Relaxed point defects in MgHgZn2Se4 (I-42m)

Each is one defect in a periodic cell, named by the atoms that it adds and removes. Nearby atoms may have rearranged, and its site needn't be the most stable one. Unless it was free, the lattice is the bulk crystal's, which may come from another functional.

One interstitial O atom (Hg6Mg6OSe24Zn12, charge -2), loosely relaxed in r2SCAN+rVV10:
49
Lattice="2.8943 -8.683 -5.9226 2.8943 8.683 -5.9226 8.683 -2.8943 5.9226" pbc="T T T"
Zn 5.489 -3.19 -9.213
Zn 8.615 -0.045 -8.798
Zn 5.704 2.897 -8.813
Se 7.167 -1.586 -7.591
Se 4.129 1.689 -7.36
Se 4.3 -4.286 -7.306
Hg 5.714 0.006 -6.098
Mg 8.639 -2.882 -5.986
Mg 2.872 -2.848 -5.852
Mg 8.626 2.877 -5.894
Hg 5.83 5.781 -5.882
Hg 5.795 -5.812 -5.802
Se 10.062 -1.504 -4.379
Se 7.236 1.413 -4.365
Se 7.307 -4.26 -4.293
Se 13.073 -4.042 -4.262
Se 4.322 -1.474 -4.292
Se 4.258 -7.276 -4.248
Se 4.544 4.231 -4.247
Zn 5.803 -2.877 -2.963
Zn 8.689 -0.01 -3.036
Zn 11.537 2.884 -2.999
Zn 8.613 -5.793 -2.9
Zn 11.571 -2.75 -2.882
Zn 2.894 -0.077 -2.888
Zn 5.923 2.833 -2.877
Zn 8.707 5.836 -2.884
Se 10.29 -10.071 -1.74
Se 10.12 1.416 -1.736
Se 4.402 -4.382 -1.615
Se 10.189 -4.396 -1.61
Se 7.195 -1.386 -1.59
Se 4.364 1.402 -1.56
Se 7.144 -7.213 -1.534
Se 1.365 -1.458 -1.537
Se 7.26 4.383 -1.532
Hg 8.773 -8.796 -0.067
Mg 11.546 -11.477 -0.045
Hg 8.662 -2.951 -0.014
Mg 5.764 -0.004 0.015
Hg 8.783 2.922 0.134
Mg 11.287 0.322 0.313
O 10.196 1.473 1.429
Se 10.151 -7.192 1.591
Se 7.125 -4.382 1.594
Se 10.184 -1.614 1.628
Se 4.383 -1.375 1.648
Se 7.024 1.469 1.593
Zn 9.025 0.39 2.593

One interstitial O atom (Hg6Mg6OSe24Zn12), relaxed in r2SCAN+rVV10:
49
Lattice="2.8943 -8.683 -5.9226 2.8943 8.683 -5.9226 8.683 -2.8943 5.9226" pbc="T T T"
Zn 5.812 -2.811 -8.884
Zn 5.749 2.921 -8.891
Se 4.309 -4.203 -7.524
Se 7.247 -1.389 -7.507
Se 4.195 1.655 -7.503
Mg 8.654 -2.822 -5.95
Hg 5.64 0.107 -5.958
Hg 5.709 -5.748 -5.914
Mg 8.634 2.85 -5.935
Hg 5.807 5.702 -5.863
Se 7.26 -4.25 -4.372
Se 10.106 -1.441 -4.378
Se 4.262 -7.255 -4.328
Se 13.083 -4.216 -4.336
Se 4.302 -1.521 -4.324
Se 7.225 1.486 -4.32
Se 4.263 4.297 -4.278
Zn 5.777 -8.643 -2.973
Zn 8.63 -5.751 -3.025
Zn 5.801 -2.894 -2.97
Zn 11.589 -2.807 -2.964
Zn 8.7 0.03 -3.001
Zn 5.79 2.92 -2.944
Zn 3.002 -0.135 -2.751
Se 10.191 -4.411 -1.708
Se 7.195 -7.166 -1.622
Se 4.393 -4.389 -1.618
Se 7.203 -1.381 -1.622
Se 4.378 1.443 -1.556
Se 10.13 1.464 -1.633
Se 7.169 4.478 -1.629
Se 1.396 -1.474 -1.525
Hg 8.754 -8.693 -0.099
Hg 8.489 -3.115 -0.148
Mg 11.549 -5.752 -0.021
Mg 5.797 0.006 -0.02
Hg 8.683 3.007 -0.03
Mg 11.342 0.114 0.139
Se 10.498 -2.046 1.291
O 9.926 -0.302 1.475
Se 7.122 1.515 1.508
Se 10.161 -7.164 1.56
Se 7.114 -4.434 1.612
Se 4.371 -1.36 1.575
Zn 8.686 -5.787 2.947
Zn 5.788 -2.825 2.929
Zn 8.679 0.248 2.862
Se 7.399 -1.431 4.17
Mg 8.683 -2.845 5.873

One interstitial O atom (Hg6Mg6OSe24Zn12, charge +2), loosely relaxed in r2SCAN+rVV10:
49
Lattice="2.8943 -8.683 -5.9226 2.8943 8.683 -5.9226 8.683 -2.8943 5.9226" pbc="T T T"
Mg 5.876 -0.183 -11.658
Zn 5.83 -2.959 -8.919
Zn 5.832 2.824 -8.879
Se 4.321 -4.34 -7.561
Se 7.372 -1.55 -7.623
Se 4.313 1.442 -7.551
Hg 5.57 5.524 -6.362
Mg 8.706 -2.948 -5.966
Hg 5.865 -0.061 -6.028
Mg 2.915 2.853 -5.952
Hg 5.734 -5.883 -5.926
Hg 11.651 0.008 -5.766
Mg 8.597 2.964 -5.752
Se 7.303 -4.397 -4.414
Se 10.11 -1.575 -4.373
Se 4.336 -1.533 -4.43
Se 4.356 4.323 -4.419
Se 4.37 -7.36 -4.267
Se 12.989 -4.447 -4.288
Se 7.265 1.404 -4.317
Se 9.67 -7.754 -3.735
Zn 5.818 -2.932 -3.119
Zn 2.945 -0.033 -3.123
Zn 5.819 2.892 -3.066
Zn 11.565 -2.925 -2.966
Zn 8.736 -0.082 -3.037
Zn 5.89 -8.56 -2.812
Zn 8.425 -5.676 -2.721
Se 7.269 -1.552 -1.751
Se 4.292 1.486 -1.785
Se 7.194 4.469 -1.757
Se 4.507 -4.439 -1.666
Se 1.414 -1.323 -1.665
Se 10.219 1.331 -1.672
Se 10.186 -4.457 -1.624
Se 10.299 -10.264 -1.32
Se 7.148 -7.151 -1.31
Mg 6.004 0.197 -0.556
Hg 8.838 3.057 -0.318
Mg 11.592 -5.853 -0.038
Hg 8.671 -2.972 -0.036
O 7.128 1.359 0.522
Se 10.157 -1.446 1.511
Se 7.209 -4.344 1.646
Se 10.266 -7.18 1.661
Se 5.045 -0.782 1.789
Zn 8.703 -5.796 2.937
Zn 5.999 -2.808 3.074
Zn 8.877 -0.305 3.181

One interstitial O atom (Hg6Mg6OSe24Zn12, charge +1, atomic moments summing to 0.7 μB), loosely relaxed in r2SCAN+rVV10:
49
Lattice="2.8943 -8.683 -5.9226 2.8943 8.683 -5.9226 8.683 -2.8943 5.9226" pbc="T T T"
Zn 5.84 -2.981 -8.915
Zn 5.811 2.872 -8.845
Se 7.311 -1.542 -7.577
Se 4.306 1.433 -7.551
Se 4.365 -4.361 -7.509
Mg 2.929 -2.944 -5.959
Mg 8.689 -2.935 -5.958
Hg 5.834 -0.039 -5.961
Mg 2.967 2.898 -5.961
Hg 5.794 -5.949 -5.891
Hg 11.64 -0.012 -5.857
Mg 8.667 2.908 -5.863
Mg 2.923 8.557 -5.829
Se 7.287 -4.368 -4.385
Se 10.105 -1.56 -4.369
Se 4.326 -1.541 -4.379
Se 4.385 4.357 -4.428
Se 4.299 -7.347 -4.271
Se 13.009 -4.433 -4.302
Se 7.291 1.442 -4.33
Se 9.929 -7.51 -3.753
Zn 2.907 -0.065 -3.051
Zn 5.785 2.887 -3.06
Zn 5.851 -8.708 -2.951
Zn 5.776 -2.975 -3.032
Zn 11.56 -2.936 -2.974
Zn 8.706 -0.07 -3.021
Zn 8.5 -5.679 -2.777
Se 7.228 -1.512 -1.715
Se 10.236 1.325 -1.687
Se 4.341 1.421 -1.739
Se 7.16 4.435 -1.73
Se 4.416 -4.4 -1.588
Se 10.176 -4.407 -1.571
Se 1.446 -1.397 -1.604
Se 10.214 -10.286 -1.488
Se 7.15 -7.231 -1.479
Hg 8.879 3.081 -0.351
Mg 5.943 0.122 -0.32
Hg 8.644 -2.896 0.011
Hg 3.069 -2.752 -0.004
O 7.226 1.405 0.428
Se 10.22 -1.422 1.527
Se 4.613 -1.203 1.545
Se 10.251 -7.206 1.605
Se 7.229 -4.404 1.625
Zn 5.846 -2.85 2.913
Zn 8.763 -5.809 2.951
Zn 8.88 -0.255 3.142

One interstitial O atom (Hg16Mg16OSe64Zn32, charge -1, atomic moments summing to 0.8 μB), relaxed in r2SCAN+rVV10:
129
Lattice="11.5774 11.5774 0 -11.5774 11.5774 0 0 11.5774 11.8453" pbc="T T T"
Hg -2.752 20.203 0.031
Mg -0.24 17.659 0.206
O -1.357 18.881 1.321
Se -1.395 4.428 1.572
Se -4.393 7.211 1.59
Se 1.405 7.213 1.58
Se -7.178 10.22 1.593
Se -1.392 10.2 1.575
Se 4.392 10.217 1.575
Se -10.165 13.016 1.594
Se -4.413 12.977 1.606
Se 1.443 12.973 1.577
Se 7.171 13.025 1.578
Se -1.346 15.794 1.583
Se 4.416 15.948 1.566
Se -7.181 15.992 1.594
Se 1.615 18.731 1.624
Se -4.505 18.832 1.553
Se -1.427 21.975 1.564
Zn -2.534 17.722 2.567
Zn -0.25 20.039 2.618
Zn 0.006 2.934 2.937
Zn -2.883 5.819 2.946
Zn 0.016 8.714 2.939
Zn -2.88 11.601 2.945
Zn 2.924 11.605 2.95
Zn 2.92 5.834 2.95
Zn -5.788 8.712 2.95
Zn 5.76 8.729 2.967
Zn 8.669 11.692 2.973
Zn 0.053 14.409 2.98
Zn -5.744 14.532 2.994
Zn 5.796 14.496 2.954
Zn 3.01 17.328 3.003
Zn 2.87 23.153 2.98
Se -4.167 15.968 4.162
Se 1.435 21.595 4.18
Se -1.48 7.317 4.304
Se -4.285 10.109 4.303
Se 1.528 10.097 4.3
Se -7.288 13.111 4.302
Se -1.486 13.068 4.338
Se 4.321 13.089 4.328
Se -10.062 15.9 4.294
Se 1.539 15.855 4.318
Se 7.3 15.897 4.306
Se -7.253 18.865 4.336
Se 4.33 18.896 4.345
Se -4.275 21.7 4.293
Se -1.472 24.713 4.337
Se -1.466 18.899 4.442
Hg -5.7 17.226 5.832
Hg 0.072 23.101 5.821
Hg 0.012 5.792 5.901
Mg -2.887 8.712 5.897
Mg 2.927 8.699 5.902
Hg -5.801 11.601 5.898
Hg 0.027 11.578 5.904
Mg -8.687 14.493 5.918
Mg -2.934 14.531 5.853
Mg 2.921 14.473 5.93
Mg 8.682 14.5 5.919
Hg 0.048 17.337 5.927
Hg 5.794 17.366 5.923
Mg -2.918 20.304 5.939
Mg 2.863 20.333 5.863
Hg -5.768 23.142 5.923
Se -1.504 10.128 7.493
Se -4.294 13.107 7.496
Se 1.502 13.093 7.517
Se -7.305 15.912 7.517
Se -1.514 15.883 7.496
Se 4.299 15.886 7.527
Se -10.063 18.889 7.484
Se -4.326 18.864 7.484
Se 1.517 18.902 7.495
Se 7.271 18.904 7.49
Se -7.286 21.681 7.527
Se -1.48 21.703 7.498
Se 4.286 21.69 7.512
Se -4.289 24.675 7.517
Se 1.463 24.684 7.503
Se -1.49 27.466 7.502
Zn 0.031 8.747 8.806
Zn 0.001 14.512 8.848
Zn -2.905 17.398 8.841
Zn 8.651 17.378 8.813
Zn 0.006 20.289 8.847
Zn -2.901 11.608 8.87
Zn 2.9 11.604 8.882
Zn -5.808 14.494 8.851
Zn 5.804 14.495 8.882
Zn 2.9 17.404 8.86
Zn -5.778 20.265 8.864
Zn 5.806 20.302 8.881
Zn -2.871 23.179 8.865
Zn 2.887 23.209 8.854
Zn 0.035 26.126 8.913
Zn 2.843 28.943 8.91
Se -1.396 30.379 10.044
Se -1.397 13.025 10.201
Se -4.396 15.999 10.214
Se 1.411 15.997 10.22
Se -7.177 18.772 10.214
Se -1.391 18.785 10.206
Se 4.398 18.794 10.214
Se -10.166 21.78 10.238
Se -4.379 21.778 10.22
Se 1.405 21.786 10.219
Se -7.175 24.577 10.234
Se -1.37 24.57 10.213
Se 4.382 24.592 10.24
Se -4.368 27.562 10.236
Se 7.259 21.731 10.28
Se 1.281 27.7 10.33
Mg 0.024 11.665 11.8
Hg -2.899 14.502 11.816
Hg 2.908 14.497 11.839
Mg -5.787 17.386 11.831
Mg 0.01 17.398 11.814
Mg 5.772 17.374 11.811
Hg -8.64 20.276 11.821
Hg -2.89 20.261 11.82
Hg 2.898 20.284 11.821
Mg -5.78 23.168 11.829
Mg 0.014 23.179 11.83
Mg 5.806 23.175 11.817
Hg -2.905 25.996 11.825
Hg 2.813 26.136 11.768

One interstitial C atom (CHg6Mg6Se24Zn12, charge +2), loosely relaxed in r2SCAN+rVV10:
49
Lattice="2.8943 -8.683 -5.9226 2.8943 8.683 -5.9226 8.683 -2.8943 5.9226" pbc="T T T"
Zn 5.795 -2.833 -8.965
Zn 8.544 0.149 -8.74
Zn 5.975 2.759 -8.75
Se 4.248 -4.217 -7.593
Se 7.246 -1.48 -7.494
Se 4.339 1.454 -7.516
Hg 6.13 -5.322 -6.221
Mg 2.912 -2.851 -5.895
Mg 8.743 -2.801 -5.885
Mg 2.975 2.943 -5.942
Hg 5.777 5.756 -5.877
Hg 5.801 0.022 -5.817
Hg 11.563 -0.018 -5.828
Se 4.031 -7.573 -5.526
Se 13.154 -4.183 -4.422
Se 7.337 -4.241 -4.256
Se 4.301 -1.484 -4.267
Se 7.332 1.527 -4.269
Se 4.341 4.288 -4.261
Se 10.082 -1.438 -4.216
C 4.299 -7.305 -3.867
Zn 11.596 -2.911 -2.97
Zn 2.912 0.058 -2.99
Zn 8.675 -5.79 -2.87
Zn 5.806 -2.838 -2.906
Zn 8.706 0.084 -2.855
Zn 5.894 2.936 -2.911
Se 10.182 -4.374 -1.577
Se 1.436 -1.38 -1.586
Se 4.416 1.435 -1.595
Se 10.182 -10.193 -1.544
Se 7.188 -7.162 -1.508
Se 4.46 -4.375 -1.539
Se 7.215 -1.372 -1.538
Se 10.217 1.556 -1.511
Se 7.307 4.424 -1.501
Mg 10.446 4.6 -1.135
Hg 8.715 -2.867 0.04
Mg 5.744 -0.021 0.005
Mg 5.863 -5.717 0.121
Hg 8.57 2.812 0.369
Se 10.366 -7.33 1.603
Se 10.232 -1.357 1.575
Se 4.229 -1.264 1.621
Se 7.089 1.285 1.726
Se 7.272 -4.324 1.759
Zn 8.898 -5.944 2.893
Zn 5.645 -2.723 2.898
Zn 8.724 -0.073 2.969

One interstitial C atom (CHg6Mg6Se24Zn12, charge +4), loosely relaxed in r2SCAN+rVV10:
49
Lattice="2.8943 -8.683 -5.9226 2.8943 8.683 -5.9226 8.683 -2.8943 5.9226" pbc="T T T"
Zn 5.833 -2.426 -8.883
Se 4.506 -4.482 -7.891
Se 4.362 1.463 -7.633
Se 7.356 -1.391 -7.451
Hg 11.356 0.028 -5.982
Mg 8.705 -2.916 -5.949
Hg 5.787 0.099 -5.94
Hg 6.056 -5.986 -5.652
Se 4.245 -7.257 -4.365
Se 13.028 -4.242 -4.431
Se 7.273 -4.199 -4.304
Se 10.03 -1.492 -4.337
Se 4.33 -1.415 -4.333
Se 7.279 1.517 -4.346
Se 3.99 4.138 -4.121
C 2.439 3.372 -3.401
Zn 11.601 -2.803 -3.071
Zn 11.549 2.815 -3.057
Zn 5.743 -8.573 -2.96
Zn 8.642 -5.755 -2.993
Zn 2.905 -5.737 -3.009
Zn 5.734 -2.876 -2.954
Zn 8.654 -0.006 -3.021
Zn 8.636 5.732 -3.015
Zn 3.019 -0.058 -2.835
Zn 5.935 2.706 -2.776
Se 10.328 -4.446 -1.734
Se 1.295 -1.353 -1.73
Se 10.117 1.426 -1.683
Se 10.001 -10.227 -1.556
Se 7.139 -7.086 -1.641
Se 4.358 -4.383 -1.61
Se 7.154 -1.356 -1.622
Se 7.179 4.368 -1.617
Se 4.455 1.311 -1.492
Hg 8.449 -3.211 -0.454
Hg 3.12 -2.52 -0.346
Mg 11.612 -0.004 -0.316
Mg 5.772 -5.736 0.024
Hg 8.694 2.87 -0.043
Mg 5.811 -0.125 0.137
Mg 11.196 -5.441 0.363
Se 10.102 -7.288 1.543
Se 7.253 -4.323 1.554
Se 7.135 1.47 1.557
Se 4.274 -1.442 1.666
Se 10.328 -1.055 1.787
Zn 8.235 0.007 3.04
Mg 8.673 -2.842 5.862

One interstitial C atom (CHg6Mg6Se24Zn12, atomic moments summing to 1.1 μB), relaxed in r2SCAN+rVV10:
49
Lattice="2.8943 -8.683 -5.9226 2.8943 8.683 -5.9226 8.683 -2.8943 5.9226" pbc="T T T"
Zn 5.806 -3.008 -8.882
Se 4.265 -4.41 -7.6
Se 7.286 -1.528 -7.567
Se 4.314 1.469 -7.555
Hg 5.852 -5.849 -6.009
Mg 8.705 -2.898 -5.963
Hg 5.81 -0.032 -5.95
Mg 2.912 2.848 -5.942
Hg 5.814 5.752 -5.884
Se 9.756 -6.505 -4.727
Se 7.172 -4.198 -4.393
Se 4.295 -1.539 -4.394
Se 10.131 -1.518 -4.374
Se 4.347 -7.259 -4.329
Se 13.164 -4.294 -4.289
Se 7.315 1.449 -4.349
Se 4.319 4.222 -4.334
Zn 5.797 -8.697 -2.985
Zn 2.912 -5.801 -2.972
Zn 5.724 -2.876 -2.973
Zn 11.583 -2.915 -2.982
Zn 8.702 -0.06 -3.003
Zn 5.797 2.798 -2.971
Zn 2.983 -0.11 -2.934
Zn 8.451 -5.577 -2.846
Se 7.166 4.448 -1.744
Se 10.222 -10.296 -1.57
Se 7.213 -7.231 -1.594
Se 4.396 -4.411 -1.598
Se 10.187 -4.404 -1.614
Se 1.434 -1.467 -1.596
Se 7.239 -1.48 -1.646
Se 4.467 1.28 -1.585
Se 10.201 1.357 -1.638
Hg 8.965 3.217 -0.279
Mg 11.602 -5.86 -0.076
Hg 8.794 -8.718 -0.035
Mg 5.809 -5.811 -0.013
Hg 8.753 -2.882 0.028
Mg 5.985 -0.08 0.043
Mg 0.105 -0.032 0.022
C 7.536 0.508 1.525
Se 10.212 -7.199 1.578
Se 7.213 -4.399 1.568
Se 10.347 -1.539 1.599
Se 4.411 -1.363 1.555
Zn 8.705 -5.806 2.927
Zn 5.813 -2.854 2.879
Zn 8.735 -0.226 2.874

One interstitial C atom (CHg6Mg6Se24Zn12, charge +1, atomic moments summing to 0.7 μB), loosely relaxed in r2SCAN+rVV10:
49
Lattice="2.8943 -8.683 -5.9226 2.8943 8.683 -5.9226 8.683 -2.8943 5.9226" pbc="T T T"
Zn 5.809 -2.825 -8.952
Zn 8.526 0.183 -8.723
Zn 6.008 2.767 -8.737
Se 4.257 -4.213 -7.604
Se 7.263 -1.499 -7.467
Se 4.323 1.484 -7.488
Hg 6.099 -5.371 -6.191
Mg 2.908 -2.881 -5.891
Mg 8.738 -2.838 -5.876
Mg 2.945 2.947 -5.928
Hg 5.736 5.811 -5.89
Hg 11.61 -0.072 -5.841
Hg 5.785 0.005 -5.844
Se 4.157 -7.453 -5.442
Se 13.178 -4.157 -4.405
Se 4.3 -1.496 -4.274
Se 7.329 1.509 -4.294
Se 4.331 4.293 -4.269
Se 7.33 -4.258 -4.243
Se 10.079 -1.456 -4.218
C 4.338 -7.249 -3.719
Zn 11.613 -2.89 -2.952
Zn 2.89 0.034 -2.984
Zn 8.681 -5.805 -2.856
Zn 5.799 -2.844 -2.893
Zn 8.707 0.082 -2.862
Zn 5.891 2.924 -2.938
Se 1.41 -1.449 -1.676
Se 10.121 -10.209 -1.635
Se 10.196 -4.376 -1.572
Se 4.424 1.429 -1.625
Se 7.227 -7.187 -1.477
Se 4.446 -4.333 -1.5
Se 7.215 -1.367 -1.536
Se 10.214 1.552 -1.53
Se 7.291 4.412 -1.521
Mg 10.519 4.681 -1.098
Mg 5.728 -0.016 0.009
Mg 5.853 -5.735 0.087
Hg 8.685 -2.902 0.05
Hg 8.601 2.85 0.341
Se 10.368 -7.362 1.593
Se 10.213 -1.368 1.576
Se 4.204 -1.25 1.616
Se 7.229 -4.352 1.73
Se 7.107 1.311 1.698
Zn 8.897 -5.949 2.841
Zn 5.623 -2.713 2.869
Zn 8.711 -0.075 2.976

One interstitial C atom (CHg6Mg6Se24Zn12, charge +3, atomic moments summing to 0.6 μB), loosely relaxed in r2SCAN+rVV10:
49
Lattice="2.8943 -8.683 -5.9226 2.8943 8.683 -5.9226 8.683 -2.8943 5.9226" pbc="T T T"
Zn 5.825 -2.494 -8.887
Se 4.515 -4.49 -7.864
Se 4.343 1.483 -7.585
Se 7.34 -1.4 -7.458
Hg 11.377 0.016 -5.97
Mg 8.698 -2.921 -5.946
Hg 5.801 0.092 -5.911
Mg 8.665 2.93 -5.894
Hg 5.892 -5.842 -5.812
Se 4.265 -7.252 -4.361
Se 13.038 -4.235 -4.418
Se 7.27 -4.233 -4.321
Se 10.03 -1.498 -4.325
Se 4.332 -1.441 -4.323
Se 7.285 1.521 -4.316
Se 4.056 4.124 -4.118
C 2.454 3.356 -3.432
Zn 11.616 -2.802 -3.05
Zn 5.743 -8.587 -2.963
Zn 2.9 -5.763 -3
Zn 8.64 -5.757 -2.999
Zn 5.766 -2.888 -2.962
Zn 8.656 -0.004 -2.999
Zn 8.638 5.738 -2.981
Zn 2.974 -0.011 -2.896
Zn 5.835 2.76 -2.841
Se 10.303 -4.426 -1.714
Se 1.308 -1.36 -1.713
Se 10.124 1.434 -1.674
Se 10.038 -10.207 -1.565
Se 7.146 -7.102 -1.634
Se 4.368 -4.39 -1.608
Se 7.149 -1.354 -1.604
Se 7.171 4.355 -1.618
Se 4.419 1.324 -1.501
Hg 8.449 -3.192 -0.407
Hg 3.105 -2.549 -0.323
Mg 11.591 0.028 -0.252
Hg 8.691 2.887 -0.033
Mg 5.775 -0.079 0.11
Mg 11.306 -5.528 0.276
Se 10.123 -7.274 1.546
Se 7.238 -4.33 1.57
Se 7.131 1.467 1.554
Se 4.29 -1.441 1.665
Se 10.337 -1.11 1.782
Zn 8.668 -5.856 2.879
Zn 8.3 0.01 3.001
Mg 8.685 -2.839 5.875

One interstitial Cl atom (ClHg6Mg6Se24Zn12, charge -1), loosely relaxed in r2SCAN+rVV10:
49
Lattice="2.8943 -8.683 -5.9226 2.8943 8.683 -5.9226 8.683 -2.8943 5.9226" pbc="T T T"
Zn 5.766 -2.917 -8.832
Zn 8.539 0.058 -8.814
Se 4.268 -4.367 -7.549
Se 7.203 -1.476 -7.453
Se 4.298 1.535 -7.53
Hg 5.809 -5.842 -5.975
Mg 2.934 -8.658 -5.867
Mg 8.689 -2.883 -5.943
Hg 5.704 0.025 -5.852
Mg 2.891 2.882 -5.9
Hg 5.718 5.804 -5.904
Se 7.23 -4.271 -4.389
Se 4.264 -7.19 -4.292
Se 10.065 -7.024 -4.328
Se 13.124 -4.276 -4.294
Se 4.236 -1.538 -4.344
Se 10.08 -1.483 -4.337
Se 7.253 1.528 -4.348
Se 4.265 4.29 -4.292
Zn 8.608 -5.69 -2.984
Zn 5.785 -2.863 -3.015
Zn 11.615 -2.846 -2.998
Zn 8.642 0.001 -3.006
Zn 2.892 -5.711 -2.928
Zn 2.97 -0.046 -2.884
Zn 11.539 2.827 -2.881
Zn 5.785 2.908 -2.949
Se 10.252 -4.414 -1.674
Se 7.242 -1.467 -1.745
Se 7.188 4.468 -1.677
Se 7.173 -7.159 -1.612
Se 4.383 -4.323 -1.578
Se 1.356 -1.389 -1.591
Se 4.479 1.354 -1.56
Se 10.119 1.363 -1.54
Se 10.15 -10.146 -1.41
Mg 5.769 -5.783 -0.028
Mg 11.579 -5.841 -0.043
Hg 8.672 3.039 -0.035
Hg 8.658 -8.59 0.068
Hg 8.892 -3.131 0.067
Mg 5.864 -0.051 0.054
Cl 7.218 -1.429 1.372
Se 10.185 -7.132 1.638
Se 7.188 -4.565 1.639
Se 4.124 -1.303 1.629
Se 10.36 -1.463 1.662
Zn 5.803 -2.76 2.889
Zn 8.596 -0.05 2.893

One interstitial Cl atom (ClHg6Mg6Se24Zn12, charge +1), loosely relaxed in r2SCAN+rVV10:
49
Lattice="2.8943 -8.683 -5.9226 2.8943 8.683 -5.9226 8.683 -2.8943 5.9226" pbc="T T T"
Zn 5.754 -2.821 -8.932
Zn 5.486 3.101 -8.805
Zn 8.654 0.002 -8.222
Se 4.242 -4.243 -7.603
Se 4.258 1.506 -7.49
Se 7.177 -1.586 -7.314
Hg 6.099 -5.488 -6.273
Hg 5.613 5.522 -6.234
Mg 3.187 -8.651 -5.77
Mg 8.692 -2.931 -5.771
Hg 11.741 -0.139 -5.787
Hg 5.737 0.099 -5.803
Cl 3.742 -6.571 -4.695
Se 5.833 -8.594 -4.629
Se 7.246 -4.369 -4.256
Se 13.113 -4.171 -4.321
Se 4.24 -1.503 -4.349
Se 7.317 1.543 -4.313
Se 4.273 4.337 -4.322
Se 10.081 -1.477 -4.249
Zn 5.745 -2.859 -3.004
Zn 2.826 -0.016 -3.02
Zn 5.817 2.946 -3.014
Zn 11.362 3.024 -2.96
Zn 8.657 -5.876 -2.925
Zn 11.546 -2.906 -2.912
Zn 8.681 0.038 -2.928
Zn 8.671 5.799 -2.755
Se 4.412 1.392 -1.758
Se 4.429 -4.509 -1.735
Se 1.339 -1.4 -1.667
Se 7.16 -1.387 -1.662
Se 10.131 -4.409 -1.604
Se 10.123 1.457 -1.557
Se 10.255 -10.24 -1.519
Se 7.138 4.392 -1.521
Se 7.307 -7.189 -1.354
Hg 8.668 -2.849 -0.055
Mg 5.763 0.035 -0.065
Mg 11.531 -5.807 -0.009
Mg 5.781 -5.727 0.034
Mg 11.53 0.035 0.017
Hg 8.683 2.933 0.103
Se 4.514 -1.759 1.276
Se 9.997 -7.001 1.632
Se 7.074 -4.226 1.587
Se 10.134 -1.391 1.579
Se 7.144 1.364 1.609
Zn 8.637 -0.038 2.962

One interstitial Cl atom (ClHg6Mg6Se24Zn12, charge +3), loosely relaxed in r2SCAN+rVV10:
49
Lattice="2.8943 -8.683 -5.9226 2.8943 8.683 -5.9226 8.683 -2.8943 5.9226" pbc="T T T"
Mg 5.804 -0.047 -11.675
Zn 5.85 -2.745 -8.911
Zn 5.761 2.866 -8.901
Se 4.37 -4.108 -7.503
Se 7.278 -1.383 -7.513
Se 4.259 1.577 -7.522
Mg 8.579 2.824 -6.071
Mg 8.668 -2.837 -5.995
Hg 5.758 0.092 -5.951
Hg 5.645 -5.639 -5.814
Hg 11.247 0.315 -5.69
Se 7.239 1.543 -4.353
Se 4.329 -7.267 -4.308
Se 10.038 -7.029 -4.34
Se 12.993 -4.244 -4.273
Se 7.243 -4.144 -4.347
Se 10.035 -1.48 -4.337
Se 4.185 -1.361 -4.319
Se 4.311 4.412 -4.35
Zn 11.447 2.691 -3.072
Zn 8.673 -5.559 -2.99
Zn 5.726 -2.791 -3.033
Zn 11.573 -2.776 -2.957
Zn 8.588 -0.008 -3.02
Zn 5.954 3.128 -3.024
Zn 5.804 -8.66 -2.94
Zn 3.565 0.322 -2.792
Se 7.25 -7.124 -1.706
Se 4.385 -4.361 -1.716
Se 7.042 -1.286 -1.652
Se 10.021 1.403 -1.682
Se 7.321 4.614 -1.657
Se 10.169 -4.24 -1.602
Se 4.608 1.824 -1.419
Se 1.185 -1.816 -1.345
Hg 8.251 -3.106 -0.324
Mg 11.616 0.231 -0.129
Hg 8.691 3.021 -0.082
Mg 11.503 -5.679 -0.041
Mg 5.855 0.152 0.044
Hg 3.319 -3.03 0.206
Cl 9.844 -0.768 1.093
Se 10.23 -7.187 1.545
Se 7.112 -4.519 1.487
Se 4.519 -1.275 1.645
Zn 5.95 -2.863 2.832
Zn 8.769 0.496 2.84
Se 9.821 -2.966 2.977
Se 7.97 -1.663 3.899

One interstitial Cl atom (ClHg6Mg6Se24Zn12, atomic moments summing to 0.7 μB), relaxed in r2SCAN+rVV10:
49
Lattice="2.8943 -8.683 -5.9226 2.8943 8.683 -5.9226 8.683 -2.8943 5.9226" pbc="T T T"
Zn 5.763 -2.878 -8.894
Zn 8.906 -0.251 -8.675
Zn 5.4 3.21 -8.669
Se 4.249 -4.299 -7.572
Se 7.268 -1.537 -7.463
Se 4.234 1.495 -7.445
Hg 6.095 -5.6 -6.207
Mg 8.699 -2.906 -5.858
Hg 5.815 0.036 -5.875
Mg 3.199 -8.568 -5.762
Hg 11.639 -0.075 -5.843
Se 5.684 -8.123 -4.946
Cl 3.38 -6.394 -4.678
Se 4.27 -1.517 -4.381
Se 7.371 1.498 -4.36
Se 7.275 -4.305 -4.274
Se 13.153 -4.195 -4.314
Se 4.294 4.338 -4.337
Se 10.066 -1.498 -4.248
Zn 5.895 2.963 -3.088
Zn 5.744 -2.866 -2.978
Zn 2.852 -0.034 -3.017
Zn 8.681 -5.836 -2.938
Zn 11.573 -2.915 -2.935
Zn 8.646 -0.011 -2.889
Zn 11.381 3.001 -2.879
Zn 8.826 5.612 -2.749
Se 4.495 1.41 -1.88
Se 4.367 -4.406 -1.636
Se 10.159 -4.408 -1.591
Se 1.361 -1.414 -1.63
Se 7.071 -1.359 -1.568
Se 10.235 -10.267 -1.491
Se 7.253 -7.254 -1.537
Se 10.11 1.415 -1.523
Se 7.189 4.328 -1.503
Mg 5.802 -5.804 -0.07
Hg 8.633 -2.853 -0.06
Mg 11.526 -5.851 0.015
Hg 2.889 -2.873 -0.037
Mg 5.519 0.029 0.042
Mg 11.521 0.017 0.064
Hg 8.688 2.887 0.173
Se 7.138 -4.374 1.544
Se 9.921 -6.974 1.644
Se 10.111 -1.421 1.599
Se 7.115 1.331 1.61
Se 4.581 -1.716 1.688
Zn 8.603 -0.072 2.984
